Relaxed structures from a DFT study of the reaction Hf-O-H* + InMe3 → Hf-O-InMe2* + CH4 (next cycle's ligand exchange; following O-H* + HfCl4 → O-HfCl3* + HCl and then O-HfCl3* + H2O → O-HfCl2(OH)* + HCl and then O-HfCl2(OH)* + H2O → O-HfCl(OH)2* + HCl and then O-HfCl(OH)2* + H2O → O-Hf(OH)3* + HCl; the grafted Hf is bonded to one O and one OH of the surface) on α-cristobalite SiO2(101) with 4.9 single silanols per nm²

They can include metastable forms and reference structures, such as a clean host or a free molecule. Learned potentials proposed many of the starting structures, and made any amorphous part.

A slab (C2H23HfInO67Si32), relaxed in r2SCAN+rVV10 with the first 40 atoms held:
126
Lattice="12.8567 0 0 -2.0524 12.6918 0 0 0 27.5" pbc="T T F"
H 7.08 2.814 6
H 3.353 5.987 6
H -0.375 9.16 6
H 8.755 12.333 6
H 1.73 0.184 6.474
H 10.859 3.357 6.474
H 7.132 6.53 6.474
H 3.405 9.703 6.474
O 5.86 1.102 7.332
O 2.133 4.275 7.332
O 11.262 7.448 7.332
O 7.535 10.621 7.332
Si 6.589 2.542 7.355
Si 2.862 5.715 7.355
Si -0.866 8.888 7.355
Si 8.264 12.061 7.355
Si 2.254 0.294 7.843
O 9.266 0.518 7.774
Si 11.383 3.467 7.843
O 5.539 3.691 7.774
Si 7.656 6.64 7.843
O 1.812 6.864 7.774
Si 3.929 9.813 7.843
O 10.942 10.037 7.774
O 0 2.816 7.898
O 9.129 5.989 7.898
O 5.402 9.162 7.898
O 1.675 12.335 7.898
Si 5.232 0.017 8.345
O 2.383 1.84 8.29
Si 1.505 3.19 8.345
O 11.512 5.013 8.29
Si 10.634 6.363 8.345
O 7.785 8.186 8.29
Si 6.907 9.536 8.345
O 4.058 11.358 8.29
O 7.806 2.577 8.414
O 4.078 5.75 8.414
O 0.351 8.923 8.414
O 9.48 12.096 8.414
Si 9.103 1.721 8.843
Si 1.649 8.061 8.85
O 10.409 2.67 8.865
Si 5.378 4.893 8.852
O 6.679 5.85 8.861
O 2.95 9.021 8.865
Si 10.779 11.241 8.851
O -0.771 12.19 8.865
O 5.246 0.633 9.838
O 1.574 3.821 9.828
O 10.643 7.012 9.824
O 6.933 10.156 9.835
O 8.875 1.136 10.33
O 5.201 4.313 10.344
O 1.451 7.453 10.332
O 10.575 10.699 10.36
O 0.124 2.15 11.209
Si 4.603 0.422 11.299
Si 0.923 3.561 11.277
O 9.232 5.358 11.279
Si 10.02 6.771 11.292
O 5.471 8.538 11.316
Si 6.297 9.923 11.294
O 1.78 11.691 11.335
O 3.612 1.636 11.648
O -0.112 4.759 11.594
O 5.303 11.159 11.627
O 9.021 7.984 11.669
Si 9.442 1.357 11.826
Si 5.713 4.531 11.867
Si 1.964 7.639 11.855
Si 11.089 10.891 11.881
O 10.9 0.688 11.964
O 7.178 3.883 12.077
O 3.437 7.025 12.069
O -0.309 10.229 12.071
O 9.585 2.917 12.196
O 5.85 6.098 12.229
O 2.077 9.21 12.217
Si 12.414 1.124 12.322
O -1.633 12.446 12.32
O 5.793 0.444 12.405
O 2.053 3.559 12.431
Si 8.714 4.273 12.371
O 11.215 6.764 12.381
Si 4.965 7.437 12.406
O 7.462 9.945 12.414
Si 1.237 10.579 12.381
Si -0.343 5.872 12.748
Si 5.09 12.323 12.719
O 8.419 0.6 12.834
Si 3.409 2.757 12.816
O 4.664 3.779 12.832
O 0.936 6.864 12.834
Si 8.801 9.118 12.81
O 10.062 10.131 12.869
O 12.502 1.911 13.745
O 8.863 4.866 13.87
O 5.23 7.977 13.902
O 1.42 11.098 13.897
H -0.396 4.209 14.226
H 9.756 5.027 14.197
O -0.674 5.131 14.156
O 4.769 11.63 14.182
O 3.192 2.083 14.262
O 8.666 8.498 14.297
H 4.67 8.588 14.427
H -0.006 1.427 14.504
H 7.899 7.943 14.469
H 5.334 10.913 14.5
H -1.301 8.136 14.645
H 3.923 1.609 14.709
H 1.389 0.297 15.15
H 0.375 7.915 15.22
H 10.53 12.298 15.334
Hf 2.712 11.283 15.418
C -0.601 8.336 15.453
O 3.982 9.7 15.644
In -0.398 10.431 15.745
O 5 0.54 15.788
C -1.322 12.358 15.752
H -0.979 7.88 16.368
H 3.792 9.079 16.352
H 4.766 0.978 16.608
O 1.448 10.782 16.694
H 0.691 0.051 16.77

A slab (C2H23HfInO67Si32), relaxed in r2SCAN+rVV10 with the first 40 atoms held:
126
Lattice="12.8567 0 0 -2.0524 12.6918 0 0 0 27.5" pbc="T T F"
H 7.08 2.814 6
H 3.353 5.987 6
H -0.375 9.16 6
H 8.755 12.333 6
H 1.73 0.184 6.474
H 10.859 3.357 6.474
H 7.132 6.53 6.474
H 3.405 9.703 6.474
O 5.86 1.102 7.332
O 2.133 4.275 7.332
O 11.262 7.448 7.332
O 7.535 10.621 7.332
Si 6.589 2.542 7.355
Si 2.862 5.715 7.355
Si -0.866 8.888 7.355
Si 8.264 12.061 7.355
Si 2.254 0.294 7.843
O 9.266 0.518 7.774
Si 11.383 3.467 7.843
O 5.539 3.691 7.774
Si 7.656 6.64 7.843
O 1.812 6.864 7.774
Si 3.929 9.813 7.843
O 10.942 10.037 7.774
O 0 2.816 7.898
O 9.129 5.989 7.898
O 5.402 9.162 7.898
O 1.675 12.335 7.898
Si 5.232 0.017 8.345
O 2.383 1.84 8.29
Si 1.505 3.19 8.345
O 11.512 5.013 8.29
Si 10.634 6.363 8.345
O 7.785 8.186 8.29
Si 6.907 9.536 8.345
O 4.058 11.358 8.29
O 7.806 2.577 8.414
O 4.078 5.75 8.414
O 0.351 8.923 8.414
O 9.48 12.096 8.414
Si 9.103 1.721 8.841
Si 1.649 8.061 8.85
O 10.409 2.671 8.866
Si 5.378 4.892 8.854
O 6.68 5.849 8.862
O 2.95 9.021 8.865
Si 10.779 11.241 8.85
O -0.771 12.19 8.865
O 5.243 0.635 9.839
O 1.574 3.828 9.823
O 10.646 7.006 9.827
O 6.943 10.155 9.835
O 8.875 1.132 10.326
O 5.2 4.314 10.349
O 1.447 7.457 10.333
O 10.571 10.699 10.359
O 0.143 2.14 11.199
Si 4.615 0.407 11.305
Si 0.929 3.557 11.273
O 9.243 5.347 11.283
Si 10.029 6.761 11.297
O 5.503 8.501 11.294
Si 6.313 9.895 11.292
O 1.805 11.669 11.33
O -0.115 4.744 11.599
O 5.305 11.118 11.637
O 3.617 1.605 11.683
O 9.029 7.972 11.675
Si 9.453 1.347 11.819
O 10.914 0.682 11.944
Si 5.714 4.514 11.874
Si 1.968 7.63 11.855
Si -1.761 10.885 11.877
O 3.444 7.018 12.049
O -0.302 10.221 12.047
O 7.183 3.869 12.071
O 9.589 2.904 12.199
O 2.079 9.197 12.237
Si 12.426 1.119 12.313
O 5.848 6.077 12.256
O -1.624 12.438 12.321
O 5.82 0.422 12.4
O 2.068 3.563 12.415
Si 8.718 4.26 12.369
O 11.223 6.756 12.386
Si 4.97 7.425 12.398
O 7.473 9.929 12.417
Si 1.239 10.569 12.378
Si 5.112 12.295 12.715
O 8.438 0.576 12.826
Si 3.404 2.743 12.834
O 4.678 3.745 12.842
Si -0.338 5.86 12.752
O 0.948 6.843 12.832
Si 8.816 9.107 12.814
O 10.074 10.122 12.869
O 12.502 1.912 13.732
O 8.859 4.847 13.873
O 5.219 8.006 13.88
O 1.402 11.106 13.89
H -0.385 4.206 14.238
H 9.751 5.014 14.202
O -0.669 5.126 14.163
O 4.819 11.622 14.198
O 3.141 2.108 14.285
O 8.685 8.492 14.304
H 4.622 8.587 14.403
H -0.014 1.433 14.497
H 7.92 7.935 14.481
H 5.343 10.852 14.459
H 3.846 1.633 14.779
H 0.328 8.047 14.946
H 11.403 8.117 14.982
H 1.347 0.36 15.227
H 10.501 12.305 15.276
Hf 2.708 11.328 15.389
C -0.541 8.383 15.511
O 5.031 0.605 15.618
H 5.848 1.104 15.551
O 3.883 9.674 15.568
In -0.402 10.488 15.776
C -1.385 12.385 15.763
H 3.626 9.049 16.251
H -0.531 7.9 16.488
O 1.439 10.918 16.691
H 0.547 0.049 16.785
